Relaxed structures from a DFT study of one Li atom on free-standing monolayer 1H-WS2 with two neighbouring empty S columns

They can include metastable forms and reference structures, such as a clean host or a free molecule. Learned potentials proposed many of the starting structures, and made any amorphous part.

A slab (LiS50W27, net moment 1 μB), relaxed in r2SCAN+rVV10:
78
Lattice="14.2655 8.2362 0 -14.2655 8.2362 0 0 0 17" pbc="T T F"
S -2.333 4.007 6.55
S -5.546 4.122 6.541
S 3.925 4.086 6.549
S 7.125 4.131 6.543
S -0.801 6.846 6.544
S 2.356 6.843 6.544
S -7.178 6.882 6.545
S -3.964 6.853 6.543
S 5.539 6.874 6.544
S 8.756 6.894 6.536
S 12.023 6.958 6.458
S -8.78 9.619 6.55
S -5.559 9.623 6.545
S -2.368 9.643 6.54
S 0.781 9.635 6.54
S 3.938 9.641 6.542
S 7.152 9.628 6.54
S 10.43 9.624 6.53
S -3.933 12.398 6.536
S 5.511 12.383 6.544
S -0.733 12.483 6.53
S 2.288 12.475 6.549
S 2.19 1.283 6.558
S 0.741 3.995 6.551
S -10.453 6.908 6.552
W 13.515 7.813 8.015
W -2.193 2.159 8.09
W 0.615 2.158 8.106
W 3.885 2.261 8.112
W -7.152 5.046 8.099
W -3.948 5.003 8.098
W -0.793 4.984 8.101
W 2.343 4.991 8.103
W 5.527 5.033 8.101
W 8.735 5.061 8.093
W -12.108 7.72 8.107
W -8.789 7.797 8.104
W -5.564 7.782 8.099
W -2.38 7.788 8.098
W 0.778 7.783 8.098
W 3.942 7.791 8.099
W 7.151 7.795 8.095
W 10.395 7.807 8.08
W -7.16 10.533 8.102
W 5.54 10.545 8.098
W 8.764 10.529 8.094
W -3.956 10.558 8.095
W -0.781 10.587 8.094
W 2.343 10.578 8.098
W 3.903 13.321 8.101
W -2.323 13.36 8.08
W 0.754 13.519 8.089
S -2.337 4.005 9.642
S 8.77 6.898 9.643
S 10.432 9.612 9.644
S -3.923 12.409 9.643
S -0.741 12.49 9.644
S 2.284 12.473 9.641
S 2.203 1.291 9.687
S 0.74 4.003 9.655
S -5.545 4.119 9.653
S 3.93 4.099 9.661
S 7.133 4.136 9.654
S -0.803 6.849 9.654
S 2.355 6.847 9.656
S -10.446 6.904 9.655
S -7.174 6.879 9.656
S -3.963 6.853 9.654
S 5.544 6.878 9.652
S 12.08 6.992 9.653
S -8.767 9.617 9.661
S -5.553 9.625 9.652
S -2.367 9.646 9.651
S 0.779 9.638 9.652
S 3.938 9.642 9.653
S 7.155 9.627 9.651
S 5.513 12.381 9.654
Li 0.189 0.178 10.542

A slab (LiS50W27, net moment 1 μB), relaxed in r2SCAN+rVV10:
78
Lattice="14.2655 8.2362 0 -14.2655 8.2362 0 0 0 17" pbc="T T F"
S -2.327 3.997 6.504
S 0.75 3.97 6.512
S -5.534 4.114 6.496
S 3.93 4.069 6.506
S 7.136 4.121 6.503
S -3.95 6.847 6.501
S -0.791 6.831 6.504
S 2.362 6.826 6.501
S -10.43 6.895 6.503
S -7.161 6.874 6.501
S 5.547 6.857 6.503
S 8.765 6.885 6.501
S 12.054 6.987 6.452
S -12.073 9.491 6.506
S -8.768 9.606 6.507
S -5.543 9.618 6.505
S -2.352 9.637 6.503
S 0.787 9.625 6.5
S 3.948 9.622 6.497
S 7.159 9.613 6.496
S 10.424 9.61 6.492
S -3.916 12.401 6.503
S 5.534 12.368 6.495
S -0.729 12.479 6.49
S 2.321 12.453 6.49
W -2.207 2.145 8.048
W 13.493 7.896 8.023
W -2.308 13.366 8.047
W 0.803 13.505 8.026
W 0.627 2.121 8.063
W -7.137 5.036 8.054
W -3.938 4.995 8.054
W -0.786 4.964 8.057
W 2.349 4.973 8.06
W 5.532 5.015 8.059
W 8.743 5.053 8.057
W -12.077 7.672 8.067
W -8.772 7.784 8.061
W -5.549 7.774 8.058
W -2.367 7.779 8.058
W 0.788 7.769 8.057
W 3.949 7.774 8.056
W 7.155 7.782 8.056
W 10.391 7.801 8.054
W -10.381 10.473 8.065
W -7.149 10.522 8.06
W 5.55 10.531 8.052
W 8.765 10.521 8.053
W -3.942 10.554 8.058
W -0.767 10.581 8.056
W 2.357 10.564 8.05
W 3.93 13.305 8.051
S -2.33 3.994 9.602
S 0.747 3.975 9.61
S -5.535 4.112 9.61
S 3.932 4.074 9.616
S 7.139 4.123 9.613
S -3.95 6.843 9.612
S -0.791 6.83 9.611
S 2.363 6.83 9.614
S -10.421 6.882 9.617
S -7.158 6.869 9.614
S 5.547 6.861 9.61
S 8.766 6.886 9.611
S 12.071 7 9.641
S -12.066 9.493 9.627
S -8.763 9.605 9.616
S -5.541 9.617 9.612
S -2.353 9.638 9.612
S 0.793 9.625 9.609
S 3.948 9.626 9.608
S 7.159 9.616 9.61
S 10.425 9.614 9.61
S -3.91 12.406 9.606
S 5.532 12.366 9.609
S -0.719 12.5 9.605
S 2.311 12.46 9.591
Li 0.202 14.753 10.548

A slab (LiS50W27, net moment 1 μB), relaxed in r2SCAN+rVV10:
78
Lattice="14.2655 8.2362 0 -14.2655 8.2362 0 0 0 17" pbc="T T F"
S -2.317 4 6.549
S -5.53 4.115 6.54
S 3.941 4.078 6.55
S 7.141 4.124 6.543
S -3.947 6.846 6.542
S -0.785 6.837 6.544
S 2.371 6.834 6.544
S -7.162 6.874 6.544
S 5.555 6.866 6.544
S 8.771 6.886 6.536
S 12.039 6.953 6.457
S -8.764 9.612 6.549
S -5.542 9.616 6.544
S -2.351 9.635 6.539
S 0.798 9.628 6.54
S 3.953 9.632 6.542
S 7.168 9.62 6.539
S 10.445 9.616 6.529
S -3.916 12.391 6.536
S 5.528 12.375 6.543
S -0.716 12.476 6.53
S 2.305 12.467 6.549
S 2.206 1.275 6.558
S 0.757 3.985 6.552
S -10.435 6.899 6.551
W 13.527 7.816 8.014
W -2.18 2.15 8.089
W 0.631 2.146 8.107
W 3.901 2.253 8.112
W -7.136 5.038 8.098
W -3.932 4.996 8.097
W -0.778 4.975 8.101
W 2.358 4.982 8.104
W 5.543 5.025 8.101
W 8.751 5.053 8.092
W -12.089 7.71 8.106
W -8.772 7.789 8.103
W -5.547 7.774 8.098
W -2.363 7.781 8.097
W 0.794 7.775 8.098
W 3.958 7.782 8.099
W 7.166 7.787 8.095
W 10.409 7.8 8.08
W -7.143 10.525 8.101
W 5.556 10.537 8.097
W 8.779 10.522 8.093
W -3.94 10.551 8.095
W -0.765 10.58 8.094
W 2.359 10.57 8.098
W 3.92 13.313 8.101
W -2.306 13.354 8.079
W 0.773 13.512 8.089
S -2.322 3.997 9.641
S 8.786 6.89 9.643
S 10.447 9.605 9.643
S -3.906 12.402 9.642
S -0.725 12.484 9.643
S 2.301 12.465 9.641
S 2.22 1.282 9.687
S 0.756 3.993 9.656
S -5.529 4.111 9.652
S 3.946 4.091 9.661
S 7.149 4.128 9.653
S -3.946 6.845 9.653
S -0.787 6.84 9.654
S 2.371 6.839 9.656
S -10.428 6.895 9.655
S -7.157 6.871 9.656
S 5.56 6.87 9.652
S 12.096 6.985 9.652
S -8.75 9.609 9.66
S -5.536 9.618 9.651
S -2.35 9.639 9.65
S 0.795 9.63 9.652
S 3.954 9.633 9.653
S 7.171 9.619 9.65
S 5.53 12.372 9.654
Li -14.016 8.336 10.543

A slab (LiS50W27, net moment 1 μB), relaxed in r2SCAN+rVV10:
78
Lattice="14.2655 8.2362 0 -14.2655 8.2362 0 0 0 17" pbc="T T F"
S 1.035 0.658 6.53
S -2.118 15.161 6.536
S 0.728 4.002 6.648
S -5.544 4.138 6.643
S 7.152 4.132 6.65
S -2.355 4.165 6.613
S 5.581 6.85 6.647
S -10.428 6.886 6.633
S -3.975 6.907 6.641
S -0.784 6.889 6.644
S 8.83 6.899 6.627
S -2.353 9.646 6.642
S 0.819 9.601 6.647
S 3.983 9.592 6.642
S 7.191 9.617 6.635
S 10.458 9.669 6.631
S -3.879 12.401 6.638
S -0.693 12.41 6.629
S 2.36 12.389 6.636
S 5.545 12.357 6.645
S 3.916 4.029 6.695
S 2.384 6.8 6.668
S -7.185 6.898 6.662
S -8.822 9.619 6.691
S -5.554 9.645 6.65
W -0.362 15.824 8.013
W 10.492 7.828 8.141
W 0.359 2.284 8.216
W -2.234 2.422 8.187
W -7.142 5.045 8.205
W 2.352 4.953 8.235
W 5.552 5.02 8.208
W -3.969 5.075 8.198
W -0.799 5.06 8.212
W -12.063 7.538 8.208
W -8.801 7.799 8.226
W -5.566 7.811 8.206
W -2.374 7.813 8.204
W 0.805 7.773 8.213
W 3.985 7.757 8.206
W 7.206 7.785 8.187
W -7.153 10.537 8.208
W -0.752 10.549 8.204
W 2.398 10.521 8.204
W 5.578 10.514 8.198
W 8.788 10.537 8.19
W -3.934 10.568 8.201
W -5.478 13.302 8.185
W -2.246 13.344 8.177
W 3.939 13.273 8.205
W 0.832 13.353 8.199
W 3.89 2.251 8.298
S 2.094 1.236 9.634
S 8.865 6.915 9.711
S 7.198 9.609 9.748
S 10.479 9.628 9.74
S -3.874 12.426 9.74
S -2.046 15.255 9.678
S 0.71 4.042 9.806
S -5.538 4.128 9.754
S 3.955 4.085 9.803
S 7.173 4.147 9.751
S -2.372 4.156 9.78
S -10.402 6.838 9.805
S 2.388 6.824 9.767
S -7.169 6.885 9.761
S -3.974 6.901 9.765
S -0.792 6.894 9.775
S 5.602 6.861 9.754
S -8.763 9.624 9.801
S -5.544 9.65 9.761
S 0.819 9.611 9.766
S 3.99 9.597 9.762
S -2.356 9.651 9.765
S 5.548 12.347 9.759
S -0.706 12.426 9.768
S 2.362 12.383 9.771
Li -1.182 0.963 10.47

A slab (LiS50W27, net moment 1 μB), relaxed in r2SCAN+rVV10:
78
Lattice="14.2655 8.2362 0 -14.2655 8.2362 0 0 0 17" pbc="T T F"
S 0.86 0.565 6.606
S 0.757 3.978 6.64
S -5.529 4.152 6.62
S -2.341 4.19 6.59
S 3.994 4.164 6.559
S 7.201 4.166 6.604
S 2.406 6.822 6.632
S -10.457 6.913 6.601
S -7.18 6.907 6.63
S -3.956 6.912 6.608
S -0.761 6.884 6.616
S 5.624 6.901 6.613
S 8.856 6.927 6.627
S -8.705 9.618 6.554
S -5.507 9.649 6.599
S -2.327 9.641 6.609
S 0.843 9.605 6.62
S 4.008 9.609 6.615
S 7.21 9.644 6.616
S 10.482 9.668 6.629
S -3.86 12.408 6.613
S -0.684 12.4 6.596
S 2.388 12.382 6.607
S 5.55 12.381 6.624
S -2.136 15.181 6.602
W 4.099 2.393 8.123
W -7.107 10.546 8.143
W 0.22 2.264 8.2
W -2.229 2.477 8.187
W 2.418 4.96 8.175
W -7.131 5.061 8.176
W -3.961 5.095 8.178
W -0.777 5.068 8.191
W 5.596 5.065 8.156
W -12.129 7.462 8.202
W -8.814 7.845 8.164
W -5.548 7.827 8.166
W -2.354 7.813 8.176
W 0.825 7.777 8.181
W 4.01 7.775 8.176
W 7.227 7.817 8.172
W 10.492 7.835 8.175
W -0.733 10.543 8.176
W 2.422 10.523 8.18
W 5.591 10.536 8.178
W -3.91 10.565 8.165
W 8.799 10.56 8.178
W -5.456 13.315 8.162
W -2.237 13.32 8.172
W 0.851 13.306 8.181
W 3.942 13.301 8.184
W -0.421 15.732 8.191
S -5.532 4.154 9.735
S 2.412 6.823 9.724
S -7.179 6.919 9.706
S -3.966 6.921 9.738
S -0.767 6.901 9.748
S 5.626 6.885 9.726
S 8.852 6.916 9.712
S -2.337 9.646 9.735
S 0.84 9.607 9.739
S 4.011 9.605 9.741
S 7.21 9.638 9.736
S -8.734 9.651 9.728
S -5.524 9.657 9.719
S 10.476 9.662 9.733
S -7.067 12.39 9.708
S -3.869 12.404 9.718
S 5.556 12.379 9.734
S 0.81 0.516 9.835
S 0.754 4.012 9.77
S 4.001 4.126 9.753
S -2.356 4.192 9.779
S -10.428 6.913 9.773
S -0.692 12.398 9.756
S 2.386 12.38 9.757
S -2.159 15.167 9.752
Li 2.373 2.273 10.446

A slab (LiS50W27, net moment 1 μB), relaxed in r2SCAN+rVV10:
78
Lattice="14.2655 8.2362 0 -14.2655 8.2362 0 0 0 17" pbc="T T F"
Li -0.887 2.266 6.372
S -2.363 4.149 7.349
S 0.714 4.05 7.347
S 3.952 4.079 7.347
S -10.413 6.84 7.344
S -8.775 9.622 7.349
S -5.545 4.123 7.381
S 7.168 4.144 7.392
S 2.39 6.83 7.375
S -7.177 6.887 7.38
S -3.978 6.904 7.368
S -0.794 6.903 7.361
S 5.6 6.86 7.389
S 8.858 6.913 7.428
S 0.818 9.615 7.372
S 3.993 9.599 7.379
S 7.199 9.607 7.393
S 10.474 9.627 7.405
S -5.55 9.652 7.379
S -2.36 9.658 7.372
S 5.547 12.347 7.382
S -3.875 12.432 7.401
S -0.707 12.435 7.367
S 2.364 12.382 7.368
S 2.058 1.226 7.536
S -2.058 15.268 7.463
W 3.877 2.247 8.855
W -2.206 2.403 8.944
W -7.142 5.045 8.934
W 2.357 4.963 8.912
W 5.55 5.019 8.937
W -3.971 5.069 8.928
W -0.803 5.074 8.93
W -8.808 7.797 8.921
W -5.568 7.811 8.931
W -2.378 7.817 8.93
W 0.803 7.778 8.926
W 3.985 7.76 8.936
W -7.157 10.536 8.936
W 2.398 10.522 8.936
W 5.581 10.513 8.945
W 8.79 10.537 8.947
W -3.937 10.571 8.938
W -0.754 10.554 8.932
W 3.939 13.271 8.939
W 0.837 13.352 8.937
W 0.358 2.31 8.98
W -12.068 7.52 8.951
W 7.204 7.785 8.956
W 10.49 7.831 8.991
W -5.482 13.302 8.956
W -2.243 13.353 8.96
W -0.375 15.833 9.093
S 0.722 4.045 10.514
S 3.914 4.031 10.453
S -5.539 4.139 10.492
S 7.151 4.131 10.494
S -2.356 4.156 10.513
S 2.384 6.811 10.476
S -10.425 6.877 10.522
S -7.184 6.896 10.479
S -3.975 6.899 10.491
S -0.791 6.9 10.494
S 5.58 6.85 10.497
S 8.829 6.899 10.512
S -8.826 9.618 10.455
S -5.555 9.643 10.489
S -2.356 9.649 10.494
S 0.816 9.606 10.491
S 3.984 9.595 10.5
S 7.195 9.616 10.508
S 10.472 9.666 10.51
S -3.879 12.405 10.5
S -0.692 12.414 10.508
S 2.36 12.386 10.505
S 5.549 12.356 10.497
S 1.007 0.64 10.628
S -2.106 15.175 10.592

A slab (LiS50W27, net moment 1 μB), relaxed in r2SCAN+rVV10:
78
Lattice="14.2655 8.2362 0 -14.2655 8.2362 0 0 0 17" pbc="T T F"
S 0.714 4.034 6.524
S -2.365 4.149 6.506
S 3.954 4.085 6.519
S -10.414 6.844 6.517
S -3.976 6.901 6.537
S -0.793 6.895 6.532
S -8.765 9.628 6.52
S 0.817 9.611 6.546
S -2.36 9.653 6.544
S -0.713 12.428 6.54
S 2.36 12.381 6.538
S -5.547 4.121 6.554
S 7.168 4.147 6.566
S 2.387 6.823 6.551
S -7.176 6.887 6.553
S 5.597 6.861 6.566
S 8.849 6.912 6.597
S 3.989 9.597 6.555
S 7.194 9.61 6.568
S 10.449 9.624 6.563
S -5.546 9.651 6.551
S 5.542 12.348 6.557
S -3.876 12.429 6.575
S -2.063 15.261 6.634
S 2.088 1.24 6.721
W 3.894 2.257 8.029
W 0.351 2.294 8.12
W -2.224 2.395 8.074
W -7.144 5.046 8.107
W 2.356 4.957 8.09
W 5.55 5.021 8.114
W -3.969 5.068 8.096
W -0.805 5.062 8.096
W -12.06 7.541 8.118
W -8.803 7.8 8.094
W -5.566 7.81 8.103
W -2.378 7.812 8.101
W 0.801 7.772 8.1
W 3.981 7.759 8.113
W 7.201 7.787 8.131
W -7.15 10.538 8.109
W -0.756 10.549 8.106
W 2.394 10.521 8.11
W 5.576 10.514 8.121
W 8.782 10.539 8.122
W -3.936 10.567 8.112
W -5.482 13.303 8.13
W -2.251 13.347 8.135
W 0.827 13.349 8.106
W 3.932 13.273 8.112
W 10.478 7.829 8.153
W -0.376 15.801 8.248
S 3.917 4.034 9.633
S -8.814 9.621 9.628
S 0.717 4.022 9.671
S -5.542 4.143 9.665
S -2.361 4.142 9.665
S 7.154 4.132 9.668
S 2.379 6.808 9.652
S -10.423 6.882 9.69
S -7.182 6.897 9.652
S -3.974 6.896 9.662
S -0.793 6.889 9.665
S 5.578 6.852 9.673
S 8.826 6.9 9.684
S -5.551 9.64 9.663
S -2.356 9.642 9.667
S 0.814 9.601 9.665
S 3.979 9.595 9.675
S 7.189 9.617 9.685
S 10.479 9.665 9.679
S -3.884 12.4 9.675
S -0.695 12.407 9.68
S 2.354 12.389 9.677
S 5.543 12.359 9.67
S 1.009 0.625 9.819
S -2.115 15.176 9.77
Li -1.283 1.145 10.494

A slab (LiS50W27, net moment 1 μB), relaxed in r2SCAN+rVV10:
78
Lattice="14.2655 8.2362 0 -14.2655 8.2362 0 0 0 17" pbc="T T F"
S -2.336 4.182 6.542
S -8.676 9.643 6.549
S 0.81 0.49 6.554
S 0.758 3.969 6.598
S 3.962 4.028 6.605
S -5.529 4.138 6.585
S 7.184 4.167 6.592
S 2.413 6.806 6.604
S -7.117 6.899 6.576
S -3.939 6.904 6.573
S -0.749 6.878 6.586
S 5.601 6.875 6.591
S 8.838 6.921 6.607
S -10.379 6.998 6.562
S -5.5 9.65 6.578
S -2.335 9.625 6.58
S 0.851 9.613 6.591
S 3.99 9.628 6.589
S 7.193 9.644 6.593
S 10.47 9.651 6.6
S -3.902 12.391 6.588
S -0.761 12.365 6.559
S 5.531 12.408 6.594
S 2.339 12.469 6.596
S -2.146 15.146 6.603
W -2.24 2.469 8.139
W 5.578 5.036 8.146
W -7.122 5.069 8.138
W -3.957 5.084 8.139
W -8.708 7.835 8.135
W -5.521 7.818 8.139
W -2.346 7.799 8.145
W 0.838 7.774 8.15
W 4.003 7.775 8.148
W 7.203 7.809 8.15
W -11.682 8.244 8.12
W -10.213 10.402 8.143
W -7.076 10.565 8.144
W -3.913 10.551 8.148
W 2.408 10.566 8.147
W 5.573 10.557 8.145
W 3.931 13.375 8.136
W 0.25 2.223 8.165
W 2.374 4.937 8.151
W -0.774 5.045 8.153
W 8.788 5.074 8.15
W 10.472 7.825 8.15
W -0.747 10.513 8.15
W 8.789 10.555 8.15
W -2.303 13.282 8.158
W 0.672 13.315 8.151
W -0.373 15.578 8.15
S 0.763 3.987 9.713
S 3.964 4.019 9.692
S -5.534 4.151 9.699
S -2.354 4.186 9.738
S 7.181 4.161 9.703
S 2.416 6.81 9.694
S -7.121 6.901 9.696
S -3.945 6.903 9.708
S -0.753 6.883 9.713
S 5.599 6.873 9.705
S 8.832 6.919 9.695
S -10.375 6.998 9.693
S -8.678 9.632 9.733
S -5.505 9.643 9.709
S -2.338 9.621 9.716
S 0.853 9.614 9.706
S 3.992 9.631 9.703
S 7.185 9.645 9.703
S 10.469 9.655 9.71
S -3.91 12.382 9.717
S -0.753 12.355 9.747
S 5.529 12.414 9.685
S 2.348 12.472 9.698
S -2.156 15.138 9.727
S -13.392 8.723 9.769
Li -1.397 0.98 10.458

A slab (LiS50W27, net moment 1 μB), relaxed in r2SCAN+rVV10:
78
Lattice="14.2655 8.2362 0 -14.2655 8.2362 0 0 0 17" pbc="T T F"
S 2.188 1.269 6.444
S 12.069 6.99 6.419
S 10.429 9.606 6.45
S -0.732 12.485 6.449
S -2.328 3.994 6.463
S 0.746 3.975 6.466
S -5.534 4.11 6.453
S 3.93 4.069 6.461
S 7.136 4.12 6.46
S -3.949 6.845 6.457
S -0.791 6.832 6.461
S 2.361 6.827 6.46
S -10.415 6.887 6.45
S -7.158 6.873 6.456
S 5.545 6.857 6.461
S 8.767 6.883 6.458
S -8.767 9.606 6.46
S -5.543 9.617 6.461
S -2.354 9.638 6.46
S 0.79 9.626 6.462
S 3.943 9.623 6.46
S 7.159 9.61 6.455
S -3.916 12.401 6.462
S 5.534 12.362 6.452
S 2.308 12.452 6.463
W -2.204 2.139 8.008
W 0.621 2.12 8.012
W -7.137 5.034 8.011
W -3.938 4.993 8.011
W -0.788 4.965 8.014
W 2.348 4.972 8.015
W 5.531 5.013 8.015
W 8.742 5.051 8.014
W -12.074 7.679 7.992
W -8.766 7.786 8.014
W -5.548 7.773 8.014
W -2.367 7.779 8.014
W 0.786 7.768 8.017
W 3.948 7.772 8.016
W 7.155 7.779 8.013
W 10.393 7.798 8.012
W 13.494 7.87 8.012
W -10.384 10.47 8.015
W -7.15 10.521 8.016
W 5.55 10.528 8.013
W 8.767 10.518 8.01
W -3.943 10.553 8.014
W -0.769 10.585 8.014
W 2.354 10.561 8.018
W 3.931 13.3 8.004
W -2.309 13.363 8.013
W 0.786 13.514 7.997
S -2.33 3.991 9.558
S 0.745 3.971 9.561
S -5.534 4.109 9.567
S 3.929 4.069 9.569
S 7.137 4.121 9.57
S -3.949 6.842 9.569
S -0.793 6.83 9.569
S 2.361 6.826 9.572
S -10.42 6.882 9.564
S -7.155 6.868 9.569
S 5.548 6.857 9.568
S 8.767 6.884 9.568
S 12.063 6.99 9.606
S -12.078 9.483 9.572
S -8.764 9.607 9.569
S -5.542 9.616 9.568
S -2.354 9.639 9.569
S 0.785 9.623 9.571
S 3.949 9.623 9.571
S 7.161 9.612 9.568
S 10.428 9.608 9.57
S -3.914 12.402 9.566
S 5.533 12.364 9.566
S -0.725 12.494 9.565
S 2.309 12.466 9.56
Li 1.54 14.749 10.581
